Relaxed point defects in NaNbO2 (P63/mmc)

Each is one defect in a periodic cell, named by the atoms that it adds and removes. Nearby atoms may have rearranged, and its site needn't be the most stable one. Unless it was free, the lattice is the bulk crystal's, which may come from another functional.

One interstitial Nb atom (Na24Nb25O48, charge -1), loosely relaxed in r2SCAN:
97
Lattice="8.871 5.1217 0 0 10.2434 0 0 0 11.5066" pbc="T T T"
Na 1.581 2.591 0.037
Na 2.934 5.142 0.034
Na 1.513 7.739 0.046
Na 5.926 10.203 0.039
Na 4.643 2.694 0.089
Na 0.02 5.1 0.058
Na 4.401 7.724 0.051
Na 7.39 7.66 0.061
O 6.622 13.986 0.944
O 1.664 9.649 1.288
Nb 8.361 14.651 1.403
O 8.862 6.684 1.539
O 2.991 1.757 1.596
O 1.439 4.256 1.571
O 4.304 4.326 1.619
O 2.905 6.845 1.577
O 5.881 6.847 1.634
O 4.434 9.395 1.576
O 7.381 9.363 1.584
O 5.879 11.806 1.65
O 8.809 12.025 1.707
Nb 2.934 3.429 2.916
Nb 5.9 3.419 2.893
Nb 1.444 5.961 2.939
Nb 4.379 5.992 2.918
Nb 5.868 8.545 2.925
Nb 8.85 8.508 2.912
Nb 2.889 8.572 2.876
Nb 1.508 11.09 2.902
Nb 4.42 11.089 2.93
Nb 7.352 11.053 2.971
Nb 7.338 6.029 3.092
Nb 8.786 13.553 3.426
O 2.965 1.721 4.239
O 1.464 4.232 4.237
O 4.396 4.288 4.235
O 2.918 6.845 4.234
O 4.396 9.395 4.232
O 0.056 1.712 4.28
O 5.767 6.879 4.285
O 7.365 9.333 4.254
O 5.874 11.926 4.279
O 1.534 9.467 4.351
O 8.868 11.67 4.378
O 7.261 4.341 4.474
Na 1.52 2.566 5.748
Na 4.455 2.597 5.735
Na 2.937 5.148 5.742
Na 0.02 0.051 5.82
Na 0.012 5.014 5.81
Na 5.823 5.168 5.806
Na 1.505 7.66 5.793
Na 4.388 7.727 5.758
Na 7.377 7.663 5.751
Na 5.93 10.225 5.75
Na 3.008 10.282 5.764
Na 7.359 12.757 5.807
O 1.543 0.892 7.271
O 0.039 3.421 7.296
O 5.943 3.44 7.291
O 2.998 3.467 7.284
O 1.509 5.985 7.318
O 4.433 6.019 7.312
O 7.413 6.006 7.298
O 0.04 8.548 7.295
O 5.941 8.546 7.298
O 2.995 8.556 7.298
O 4.502 11.117 7.275
O 7.438 11.081 7.303
Nb 0.055 1.746 8.578
Nb 3.045 1.759 8.568
Nb 1.518 4.288 8.634
Nb 4.472 4.299 8.61
Nb 7.427 4.287 8.597
Nb 0.041 6.841 8.615
Nb 2.977 6.861 8.634
Nb 5.937 6.856 8.613
Nb 1.542 9.417 8.585
Nb 4.481 9.411 8.616
Nb 7.432 9.379 8.616
Nb 5.968 11.966 8.59
O 1.655 0.956 9.83
O 3.019 3.438 9.937
O 4.435 6.021 9.937
O 7.413 6.023 9.898
O 0.046 8.561 9.92
O 2.99 8.584 9.936
O 7.431 11.038 9.903
O 4.515 11.147 9.91
O 5.952 13.673 9.859
O 0.044 3.403 9.954
O 1.493 6.002 9.967
O 5.943 8.543 9.951
Na 0.254 0.254 10.977
Na 7.443 12.509 11.347
Na 5.816 5.314 11.437
Na 3.145 10.378 11.461

One interstitial Nb atom (Na24Nb25O48, charge -3), loosely relaxed in r2SCAN:
97
Lattice="8.871 5.1217 0 0 10.2434 0 0 0 11.5066" pbc="T T T"
Na 2.927 5.165 0.04
Na 5.936 10.202 0.04
Na 0.018 5.068 0.059
Na 7.434 7.635 0.091
Na 1.453 7.74 0.09
Na 4.396 7.725 0.064
Na 4.666 12.935 0.09
O 6.572 3.803 0.935
O 0.269 1.712 1.325
O 1.594 9.578 1.347
Nb 8.152 4.796 1.378
O 1.468 4.273 1.572
O 4.283 4.33 1.636
O 2.911 6.839 1.584
O 7.379 9.345 1.581
O 4.435 9.378 1.576
O 5.896 11.794 1.628
O 3.025 11.983 1.595
O 5.862 6.804 1.698
O 8.842 11.92 1.678
Nb 2.931 3.412 2.929
Nb 5.899 3.411 2.89
Nb 1.448 5.944 2.941
Nb 5.872 8.528 2.945
Nb 8.863 8.47 2.883
Nb 2.906 8.564 2.889
Nb 1.482 11.095 2.879
Nb 4.429 11.084 2.926
Nb 4.363 5.988 2.97
Nb 7.373 11.038 2.952
Nb 8.8 13.571 3.226
Nb 7.22 5.937 3.286
O 1.462 4.221 4.248
O 7.381 9.33 4.247
O 4.393 9.409 4.248
O 2.964 11.949 4.242
O 0.051 1.696 4.306
O 4.381 4.265 4.28
O 2.888 6.85 4.255
O 1.499 9.443 4.306
O 5.9 11.908 4.268
O 5.679 6.971 4.382
O 8.859 11.711 4.355
O 7.295 14.427 4.503
Na 1.516 2.566 5.746
Na 2.934 5.15 5.748
Na 5.931 10.212 5.746
Na 2.983 10.276 5.747
Na 4.468 12.818 5.732
Na 0.027 0.015 5.811
Na 0.01 5.022 5.787
Na 5.83 5.15 5.809
Na 1.464 7.67 5.76
Na 7.375 7.689 5.765
Na 4.339 7.755 5.798
Na 7.381 12.71 5.808
O 1.547 0.894 7.251
O 0.028 3.431 7.283
O 5.951 3.435 7.276
O 3.002 3.474 7.261
O 1.497 5.989 7.294
O 4.426 6.03 7.294
O 7.413 6.014 7.277
O 0.045 8.537 7.281
O 5.93 8.549 7.293
O 2.981 8.559 7.284
O 4.51 11.104 7.261
O 7.432 11.064 7.299
Nb 0.069 1.749 8.576
Nb 1.518 4.289 8.623
Nb 4.488 4.31 8.597
Nb 0.037 6.829 8.612
Nb 2.961 6.858 8.628
Nb 5.941 6.853 8.615
Nb 1.556 9.419 8.575
Nb 4.479 9.401 8.627
Nb 7.421 9.368 8.631
Nb 3.075 12.013 8.557
Nb 5.977 11.967 8.601
Nb 7.444 14.537 8.588
O 1.685 11.208 9.823
O 5.96 3.443 9.865
O 3.04 3.464 9.932
O 4.409 6.039 9.938
O 7.434 6.019 9.912
O 0.062 8.543 9.901
O 4.514 11.14 9.935
O 7.431 11.051 9.938
O 0.048 3.413 9.957
O 1.485 6.002 9.974
O 5.935 8.528 9.986
O 2.976 8.577 9.957
Na 0.343 10.418 10.971
Na 5.75 5.343 11.4
Na 7.521 12.578 11.408
Na 1.672 2.641 11.485
Na 3.114 10.358 11.5

One interstitial Nb atom (Na24Nb25O48, charge +2, atomic moments summing to 2.7 μB), loosely relaxed in r2SCAN:
97
Lattice="8.871 5.1217 0 0 10.2434 0 0 0 11.5066" pbc="T T T"
Nb 0.048 0.092 0.007
Na 1.59 2.59 0.007
Na 4.452 2.621 -0.001
Na 3.049 5.18 0.009
Na 5.877 5.238 0.002
Na 1.525 7.701 0.004
Na 4.423 7.697 0.004
Na 7.388 7.761 0
Na 2.985 10.289 0.004
Na 7.51 11.139 0.357
O 0.042 1.747 1.555
O 3.005 1.755 1.574
O 1.553 4.306 1.596
O 4.484 4.318 1.571
O 7.457 4.365 1.569
O 0.046 6.886 1.603
O 2.987 6.878 1.577
O 5.948 6.892 1.572
O 4.448 9.429 1.585
O 7.437 9.444 1.584
O 1.483 9.46 1.555
O 5.97 11.995 1.568
Nb 1.527 0.913 2.908
Nb 0.05 3.468 2.908
Nb 3.007 3.463 2.902
Nb 5.947 3.472 2.9
Nb 1.525 6.027 2.912
Nb 4.473 6.032 2.894
Nb 7.42 6.045 2.911
Nb 0.043 8.591 2.921
Nb 2.989 8.587 2.898
Nb 5.94 8.582 2.904
Nb 4.468 11.15 2.901
Nb 7.431 11.151 2.983
O 0.041 1.763 4.213
O 2.998 1.759 4.214
O 1.527 4.316 4.216
O 4.479 4.325 4.207
O 7.427 4.331 4.215
O 0.054 6.891 4.244
O 2.999 6.884 4.21
O 5.946 6.882 4.213
O 1.518 9.449 4.215
O 4.465 9.441 4.209
O 7.431 9.421 4.231
O 5.936 12.014 4.23
Na 0.031 0.055 5.758
Na 1.51 2.612 5.758
Na 4.459 2.619 5.758
Na 0.037 5.171 5.764
Na 2.991 5.178 5.758
Na 5.939 5.178 5.757
Na 1.516 7.739 5.763
Na 4.464 7.735 5.756
Na 7.42 7.729 5.758
Na 2.987 10.298 5.758
Na 5.935 10.292 5.761
Na 7.419 12.866 5.765
O 1.502 0.905 7.302
O 0.021 3.464 7.291
O 2.974 3.469 7.299
O 5.924 3.471 7.292
O 1.503 6.033 7.303
O 4.456 6.032 7.305
O 7.411 6.026 7.297
O 0.025 8.589 7.3
O 2.979 8.588 7.3
O 5.932 8.581 7.296
O 4.445 11.151 7.297
O 7.413 11.15 7.289
Nb 0.019 1.766 8.599
Nb 2.979 1.769 8.615
Nb 1.502 4.318 8.606
Nb 4.447 4.325 8.613
Nb 7.403 4.32 8.596
Nb 0.025 6.879 8.605
Nb 2.98 6.885 8.62
Nb 5.932 6.884 8.617
Nb 1.511 9.435 8.608
Nb 4.454 9.438 8.609
Nb 7.409 9.432 8.597
Nb 5.923 12.005 8.595
O 0.018 3.445 9.927
O 2.971 3.475 9.945
O 5.906 3.481 9.922
O 1.505 6.03 9.941
O 4.455 6.032 9.939
O 2.983 8.593 9.947
O 5.931 8.575 9.935
O 7.396 11.148 9.875
O 4.441 11.16 9.933
O 1.476 0.894 9.957
O 7.439 6.01 9.962
O 0.018 8.623 9.966
Na 0.39 4.914 11.44
Na 5.634 10.122 11.436
Na 7.313 13.192 11.436

Na in place of one Nb atom (Na25Nb23O48, charge +2), loosely relaxed in r2SCAN:
96
Lattice="8.871 5.1217 0 0 10.2434 0 0 0 11.5066" pbc="T T T"
Na 4.409 2.547 0.007
Na 2.931 5.102 0.004
Na 5.887 5.105 0.027
Na 0 5.155 0.028
Na 1.477 7.712 0.007
Na 4.463 7.667 0.007
Na 2.99 10.225 0.032
Na 5.941 10.227 0.007
Na 7.396 12.837 0.004
O 0.001 1.707 1.564
O 1.478 4.264 1.56
O 4.429 4.263 1.559
O 7.395 4.271 1.561
O 0.001 6.837 1.559
O 2.96 6.827 1.555
O 5.919 6.826 1.562
O 1.48 9.392 1.56
O 4.448 9.383 1.56
O 7.397 9.386 1.562
O 2.956 11.948 1.56
O 5.917 11.949 1.555
Nb 0.004 3.415 2.875
Nb 2.954 3.41 2.874
Nb 1.482 5.974 2.874
Nb 4.437 5.971 2.876
Nb 7.394 5.972 2.875
Nb 0.002 8.541 2.874
Nb 2.963 8.534 2.875
Nb 5.923 8.531 2.875
Nb 1.483 11.094 2.874
Nb 4.441 11.094 2.875
Nb 7.397 11.098 2.876
Nb 5.917 13.655 2.874
O 0.001 1.707 4.184
O 1.479 4.265 4.188
O 4.428 4.261 4.19
O 7.395 4.27 4.188
O 0.003 6.839 4.189
O 2.957 6.828 4.194
O 5.919 6.827 4.188
O 1.48 9.392 4.188
O 4.445 9.384 4.19
O 7.397 9.386 4.188
O 2.955 11.948 4.187
O 5.915 11.951 4.194
Na 4.409 2.546 5.742
Na 2.932 5.103 5.745
Na 5.886 5.106 5.721
Na 0 5.153 5.72
Na 1.478 7.712 5.742
Na 4.464 7.667 5.744
Na 2.989 10.225 5.717
Na 5.941 10.227 5.743
Na 7.397 12.835 5.745
Na 0.003 0.04 5.78
Na 1.446 2.536 5.778
Na 7.428 7.662 5.788
O 5.863 3.395 7.322
O 0.019 3.568 7.322
O 4.395 5.947 7.318
O 7.269 5.885 7.325
O 1.468 6.03 7.321
O 3.003 8.519 7.321
O 5.985 8.497 7.337
O 0.008 8.636 7.348
O 1.623 11.016 7.319
O 4.474 11.064 7.321
O 7.397 11.145 7.318
O 2.873 3.356 7.35
Na 0.002 1.708 8.63
Nb 4.363 4.231 8.627
Nb 7.267 4.277 8.626
Nb 1.405 4.375 8.627
Nb 5.867 6.744 8.629
Nb 2.962 6.831 8.628
Nb 4.506 9.347 8.628
Nb 1.599 9.388 8.627
Nb 7.444 9.474 8.628
Nb 3.02 11.844 8.628
Nb 5.918 11.946 8.628
Nb 8.867 12.033 8.627
O 2.874 3.357 9.905
O 5.861 3.394 9.934
O 0.017 3.568 9.933
O 4.397 5.948 9.937
O 7.268 5.887 9.931
O 1.469 6.031 9.934
O 3.003 8.519 9.935
O 5.987 8.495 9.918
O 0.008 8.635 9.907
O 1.625 11.015 9.938
O 4.475 11.064 9.935
O 7.397 11.143 9.937
Na 0.004 0.04 11.473
Na 1.445 2.539 11.475
Na 7.426 7.662 11.47

Na in place of one Nb atom (Na25Nb23O48, charge -2, atomic moments summing to 1.7 μB), loosely relaxed in r2SCAN:
96
Lattice="8.871 5.1217 0 0 10.2434 0 0 0 11.5066" pbc="T T T"
O 0.001 1.706 1.55
O 1.479 4.264 1.549
O 4.43 4.263 1.549
O 0.001 6.835 1.548
O 2.957 6.827 1.546
O 5.918 6.828 1.55
O 1.48 9.389 1.55
O 4.443 9.384 1.549
O 7.394 9.386 1.549
O 5.915 11.95 1.545
O 7.396 14.512 1.549
O 2.957 11.948 1.55
Nb 1.477 0.853 2.869
Nb 2.952 3.41 2.869
Nb 5.914 3.414 2.869
Nb 1.477 5.974 2.869
Nb 4.435 5.974 2.869
Nb 7.392 5.975 2.869
Nb 0 8.541 2.869
Nb 2.958 8.534 2.869
Nb 5.918 8.532 2.869
Nb 8.87 8.535 2.869
Nb 4.437 11.095 2.869
Nb 7.392 11.096 2.869
O 0 1.707 4.188
O 1.479 4.264 4.188
O 4.431 4.263 4.188
O 0.001 6.834 4.189
O 2.957 6.826 4.191
O 5.919 6.827 4.188
O 1.479 9.39 4.188
O 4.442 9.385 4.189
O 7.395 9.385 4.188
O 2.956 11.948 4.188
O 5.916 11.951 4.191
O 7.396 14.512 4.188
Na 0.005 0.039 5.833
Na 1.447 2.537 5.832
Na 2.934 5.108 5.773
Na 5.889 5.106 5.759
Na -0.001 5.151 5.758
Na 1.479 7.705 5.772
Na 4.454 7.665 5.769
Na 7.427 7.662 5.847
Na 2.986 10.224 5.756
Na 5.937 10.235 5.769
Na 4.415 12.791 5.771
Na 7.392 12.83 5.774
O 2.938 3.4 7.299
O 0.023 3.54 7.274
O 7.295 5.894 7.277
O 1.48 6.008 7.291
O 4.412 5.959 7.278
O 2.979 8.517 7.285
O 5.906 8.541 7.281
O 0.003 8.557 7.298
O 1.597 11.03 7.272
O 4.46 11.085 7.287
O 7.393 11.123 7.279
O 5.884 13.637 7.29
Nb 1.435 4.299 8.622
Nb 4.41 4.258 8.622
Nb 7.343 4.289 8.622
Nb 2.972 6.825 8.622
Nb 5.926 6.833 8.622
Na 8.867 6.832 8.62
Nb 1.522 9.399 8.622
Nb 4.457 9.375 8.622
Nb 7.395 9.377 8.622
Nb 2.969 11.908 8.622
Nb 5.925 11.938 8.622
Nb 8.867 11.977 8.622
O 2.938 3.401 9.945
O 0.003 8.556 9.945
O 0.024 3.54 9.97
O 7.297 5.894 9.967
O 1.479 6.008 9.953
O 4.413 5.959 9.965
O 2.979 8.518 9.958
O 5.906 8.54 9.962
O 1.598 11.03 9.973
O 4.46 11.085 9.956
O 7.394 11.123 9.964
O 5.884 13.638 9.953
Na 0.006 0.036 11.411
Na 1.45 2.537 11.413
Na 7.426 7.663 11.396
Na 2.935 5.108 11.468
Na 5.889 5.106 11.485
Na 0 5.152 11.487
Na 1.479 7.705 11.469
Na 4.454 7.665 11.472
Na 2.99 10.223 11.49
Na 5.936 10.235 11.472
Na 4.415 12.791 11.47
Na 7.392 12.83 11.467

Na in place of one Nb atom (Na25Nb23O48, charge -4), loosely relaxed in r2SCAN:
96
Lattice="8.871 5.1217 0 0 10.2434 0 0 0 11.5066" pbc="T T T"
O 1.48 4.266 1.549
O 4.431 4.262 1.547
O 0.002 6.837 1.547
O 2.958 6.827 1.544
O 5.914 6.829 1.55
O 1.484 9.389 1.55
O 4.441 9.387 1.548
O 7.392 9.391 1.55
O 5.918 11.951 1.544
O 7.397 14.511 1.549
O 0.004 1.705 1.551
O 2.961 11.947 1.55
Nb 1.475 0.854 2.875
Nb 2.949 3.41 2.874
Nb 5.911 3.417 2.874
Nb 1.473 5.977 2.874
Nb 4.428 5.975 2.874
Nb 7.389 5.979 2.875
Nb 0.001 8.544 2.874
Nb 2.956 8.533 2.875
Nb 5.912 8.536 2.875
Nb 8.865 8.536 2.875
Nb 4.438 11.098 2.875
Nb 7.39 11.102 2.874
O 0.004 1.705 4.199
O 1.481 4.264 4.199
O 4.432 4.263 4.201
O 0.002 6.835 4.201
O 2.957 6.826 4.205
O 5.915 6.828 4.199
O 1.486 9.386 4.199
O 4.444 9.385 4.202
O 7.393 9.389 4.199
O 2.964 11.946 4.199
O 5.919 11.952 4.205
O 7.399 14.511 4.199
Na 2.936 5.111 5.792
Na 5.889 5.107 5.779
Na 0 5.152 5.778
Na 1.483 7.704 5.792
Na 4.456 7.667 5.791
Na 2.989 10.225 5.78
Na 5.937 10.234 5.792
Na 4.419 12.79 5.792
Na 7.391 12.827 5.793
Na 0.004 0.035 5.861
Na 1.45 2.541 5.861
Na 7.426 7.663 5.862
O 2.97 3.418 7.282
O 0.004 3.527 7.26
O 7.297 5.916 7.26
O 1.484 6 7.278
O 4.413 5.965 7.277
O 0.003 8.523 7.283
O 2.98 8.516 7.277
O 5.904 8.542 7.286
O 1.583 11.037 7.259
O 4.464 11.087 7.277
O 7.391 11.121 7.277
O 5.895 13.641 7.278
Na 0.002 1.706 8.626
Nb 1.468 4.259 8.63
Nb 4.427 4.262 8.628
Nb 7.396 4.282 8.63
Nb 0 6.839 8.628
Nb 2.958 6.827 8.628
Nb 5.933 6.822 8.627
Nb 1.481 9.407 8.627
Nb 4.443 9.385 8.628
Nb 7.409 9.377 8.626
Nb 2.944 11.94 8.629
Nb 5.918 11.951 8.628
O 2.97 3.418 9.974
O 0.001 3.527 9.996
O 7.297 5.919 9.995
O 1.484 6.001 9.978
O 4.412 5.964 9.978
O 0.004 8.523 9.973
O 2.978 8.517 9.978
O 5.904 8.543 9.97
O 1.578 11.039 9.994
O 4.463 11.088 9.978
O 7.391 11.122 9.979
O 5.895 13.64 9.978
Na 0.004 0.036 11.394
Na 1.45 2.54 11.395
Na 7.424 7.665 11.395
Na 2.937 5.11 11.463
Na 5.889 5.106 11.475
Na 0.002 5.152 11.475
Na 1.484 7.705 11.464
Na 4.455 7.668 11.464
Na 2.987 10.226 11.474
Na 5.937 10.234 11.464
Na 4.419 12.788 11.464
Na 7.393 12.827 11.463

Na in place of one Nb atom (Na25Nb23O48, charge +1, atomic moments summing to 0.8 μB), loosely relaxed in r2SCAN:
96
Lattice="8.871 5.1217 0 0 10.2434 0 0 0 11.5066" pbc="T T T"
Na 2.933 5.108 0.005
Na 5.888 5.104 0.021
Na 0.002 5.153 0.021
Na 1.48 7.709 0.002
Na 4.464 7.67 0.001
Na 2.986 10.227 0.02
Na 5.938 10.226 0
Na 4.414 12.789 0.003
Na 7.394 12.833 0.004
O 0.001 1.707 1.558
O 2.955 1.706 1.557
O 1.477 4.265 1.557
O 4.429 4.262 1.556
O 7.394 4.272 1.556
O 0.002 6.837 1.556
O 2.96 6.828 1.553
O 5.919 6.826 1.557
O 1.479 9.392 1.556
O 4.446 9.384 1.556
O 7.397 9.387 1.557
O 5.917 11.948 1.553
Nb 0.003 3.415 2.875
Nb 2.951 3.411 2.874
Nb 1.48 5.974 2.874
Nb 4.437 5.972 2.875
Nb 7.394 5.973 2.875
Nb 0 8.543 2.874
Nb 2.961 8.536 2.874
Nb 5.923 8.531 2.875
Nb 1.481 11.096 2.874
Nb 4.438 11.094 2.874
Nb 7.396 11.097 2.875
Nb 5.915 13.657 2.874
O 0.002 1.707 4.19
O 2.954 1.706 4.191
O 1.477 4.265 4.192
O 4.429 4.261 4.193
O 7.394 4.271 4.192
O 0.002 6.839 4.193
O 2.959 6.829 4.196
O 5.919 6.826 4.192
O 1.479 9.392 4.192
O 4.445 9.384 4.193
O 7.397 9.387 4.192
O 5.916 11.95 4.196
Na 2.934 5.109 5.744
Na 5.888 5.105 5.727
Na 0.001 5.153 5.727
Na 1.48 7.709 5.748
Na 4.464 7.671 5.748
Na 2.985 10.227 5.728
Na 5.938 10.226 5.75
Na 4.414 12.788 5.747
Na 7.394 12.832 5.745
Na 1.447 2.543 5.796
Na 8.869 5.158 5.794
Na 7.426 7.662 5.789
O 2.91 3.39 7.324
O 5.879 3.397 7.317
O 4.397 5.95 7.318
O 7.257 5.908 7.319
O 1.474 6.012 7.316
O 3.002 8.518 7.315
O 5.99 8.491 7.341
O 8.857 8.687 7.318
O 1.604 11.018 7.315
O 4.47 11.068 7.315
O 7.397 11.145 7.318
O 8.868 13.722 7.329
Na 0.008 1.704 8.627
Nb 4.383 4.234 8.628
Nb 1.447 4.322 8.627
Nb 7.317 4.266 8.627
Nb 5.863 6.729 8.629
Nb 2.951 6.829 8.628
Nb 0.004 6.896 8.628
Nb 1.575 9.401 8.628
Nb 4.5 9.353 8.628
Nb 7.457 9.486 8.629
Nb 2.986 11.877 8.628
Nb 5.909 11.951 8.628
O 2.91 3.39 9.932
O 5.879 3.396 9.939
O 7.258 5.909 9.936
O 1.475 6.013 9.939
O 4.398 5.95 9.937
O 3.003 8.517 9.941
O 5.991 8.49 9.915
O 8.856 8.686 9.937
O 1.605 11.018 9.941
O 4.47 11.068 9.94
O 7.397 11.145 9.937
O 8.868 13.721 9.926
Na 1.447 2.544 11.459
Na 8.87 5.158 11.461
Na 7.426 7.662 11.468

Na in place of one Nb atom (Na25Nb23O48, charge -1, atomic moments summing to 0.8 μB), loosely relaxed in r2SCAN:
96
Lattice="8.871 5.1217 0 0 10.2434 0 0 0 11.5066" pbc="T T T"
O 0.001 1.706 1.548
O 2.955 1.705 1.548
O 1.478 4.264 1.547
O 4.43 4.262 1.547
O 7.395 4.269 1.548
O 0.001 6.835 1.548
O 2.958 6.827 1.545
O 5.918 6.827 1.548
O 1.478 9.391 1.548
O 4.443 9.385 1.547
O 7.395 9.385 1.548
O 5.915 11.949 1.544
Nb 1.477 0.853 2.868
Nb 0 3.413 2.868
Nb 2.951 3.411 2.869
Nb 5.913 3.414 2.869
Nb 1.477 5.974 2.869
Nb 4.434 5.973 2.869
Nb 7.393 5.974 2.868
Nb -0.001 8.542 2.869
Nb 2.957 8.535 2.869
Nb 5.919 8.532 2.869
Nb 4.436 11.095 2.869
Nb 7.393 11.097 2.869
O 0.001 1.706 4.189
O 1.478 4.264 4.19
O 4.43 4.262 4.19
O 7.394 4.27 4.189
O 0.002 6.835 4.19
O 2.958 6.827 4.193
O 5.918 6.826 4.189
O 1.479 9.391 4.189
O 4.444 9.384 4.19
O 7.396 9.386 4.189
O 2.956 11.948 4.189
O 5.916 11.949 4.193
Na 5.887 5.106 5.743
Na 2.987 10.225 5.74
Na 8.87 10.274 5.743
Na 0.003 0.035 5.811
Na 1.45 2.539 5.811
Na 2.935 5.107 5.757
Na 1.482 7.706 5.756
Na 4.457 7.666 5.757
Na 7.426 7.662 5.814
Na 5.938 10.231 5.757
Na 4.416 12.788 5.756
Na 7.393 12.83 5.757
O 2.933 3.395 7.302
O 5.885 3.398 7.297
O 0.006 3.549 7.29
O 7.279 5.902 7.29
O 1.477 6.007 7.297
O 4.404 5.958 7.294
O 2.985 8.521 7.296
O 5.941 8.52 7.304
O 0.004 8.566 7.302
O 1.602 11.024 7.284
O 4.463 11.079 7.296
O 7.392 11.132 7.293
Na 0.003 1.705 8.618
Nb 4.402 4.247 8.622
Nb 1.441 4.302 8.622
Nb 7.344 4.281 8.622
Nb 2.954 6.83 8.623
Nb 5.9 6.78 8.622
Nb 0.001 6.868 8.622
Nb 1.527 9.398 8.622
Nb 4.468 9.37 8.622
Nb 7.429 9.426 8.622
Nb 2.973 11.904 8.621
Nb 5.912 11.95 8.623
O 2.932 3.395 9.941
O 5.885 3.399 9.947
O 1.476 6.006 9.947
O 2.985 8.521 9.948
O 5.941 8.52 9.939
O 0.004 8.566 9.941
O 4.462 11.079 9.948
O 0.005 3.548 9.952
O 7.279 5.902 9.952
O 4.405 5.958 9.95
O 1.601 11.025 9.958
O 7.392 11.131 9.95
Na 0.002 0.036 11.43
Na 1.447 2.54 11.43
Na 7.426 7.662 11.426
Na 2.936 5.108 11.486
Na 5.887 5.106 11.503
Na 1.48 7.705 11.487
Na 4.457 7.668 11.487
Na 2.984 10.226 11.504
Na 5.937 10.231 11.487
Na 8.87 10.273 11.503
Na 4.417 12.79 11.487
Na 7.393 12.828 11.486

Na in place of one Nb atom (Na25Nb23O48, charge -3, atomic moments summing to 0.8 μB), loosely relaxed in r2SCAN:
96
Lattice="8.871 5.1217 0 0 10.2434 0 0 0 11.5066" pbc="T T T"
O 2.958 6.827 1.549
O 4.442 9.385 1.55
O 5.915 11.949 1.549
O 0.001 1.706 1.553
O 2.956 1.706 1.551
O 1.478 4.265 1.55
O 4.431 4.263 1.55
O 7.394 4.269 1.55
O 0.001 6.834 1.55
O 5.917 6.827 1.551
O 1.478 9.39 1.551
O 7.394 9.387 1.551
Nb 1.477 0.853 2.869
Nb 0 3.415 2.869
Nb 2.951 3.411 2.868
Nb 5.913 3.414 2.869
Nb 1.477 5.974 2.869
Nb 4.435 5.974 2.869
Nb 7.392 5.973 2.869
Nb 2.957 8.536 2.869
Nb 5.918 8.532 2.868
Nb 4.435 11.095 2.869
Nb 7.392 11.096 2.869
Nb 8.869 13.663 2.868
O 0.001 1.706 4.186
O 1.48 4.265 4.187
O 4.431 4.263 4.187
O 0.002 6.834 4.187
O 2.958 6.827 4.189
O 5.917 6.827 4.186
O 1.479 9.389 4.186
O 4.444 9.384 4.187
O 7.394 9.387 4.186
O 2.957 11.949 4.186
O 5.915 11.949 4.189
O 7.395 14.511 4.187
Na 2.936 5.112 5.786
Na 5.886 5.104 5.773
Na 0.001 5.153 5.772
Na 1.482 7.705 5.787
Na 4.456 7.667 5.787
Na 2.987 10.226 5.773
Na 5.937 10.232 5.787
Na 4.417 12.788 5.787
Na 7.39 12.826 5.786
Na 0 0.035 5.858
Na 1.448 2.542 5.858
Na 7.424 7.663 5.856
O 2.965 3.418 7.278
O 7.287 5.916 7.266
O 1.485 6.001 7.275
O 4.41 5.962 7.274
O 0 8.527 7.279
O 2.98 8.518 7.274
O 5.912 8.536 7.284
O 8.868 8.655 7.265
O 1.583 11.035 7.265
O 4.462 11.085 7.275
O 7.392 11.125 7.273
O 5.893 13.638 7.275
Na 0.001 1.706 8.618
Nb 1.466 4.265 8.621
Nb 4.424 4.258 8.622
Nb 7.387 4.277 8.622
Nb 0.004 6.843 8.623
Nb 2.958 6.829 8.622
Nb 5.918 6.81 8.622
Nb 1.486 9.402 8.622
Nb 4.449 9.381 8.622
Nb 7.412 9.394 8.622
Nb 2.948 11.938 8.621
Nb 5.916 11.947 8.622
O 2.965 3.418 9.966
O 7.289 5.917 9.975
O 1.485 6.002 9.968
O 4.409 5.962 9.97
O 0 8.528 9.965
O 2.98 8.518 9.969
O 5.912 8.536 9.96
O 8.868 8.654 9.976
O 1.582 11.036 9.975
O 4.462 11.086 9.968
O 7.391 11.125 9.97
O 5.893 13.637 9.969
Na 0 0.039 11.385
Na 1.444 2.54 11.384
Na 7.426 7.662 11.387
Na 2.936 5.111 11.46
Na 5.887 5.104 11.468
Na 0.001 5.152 11.468
Na 1.484 7.705 11.458
Na 4.456 7.666 11.458
Na 2.985 10.226 11.468
Na 5.938 10.233 11.458
Na 4.418 12.787 11.459
Na 7.39 12.827 11.459
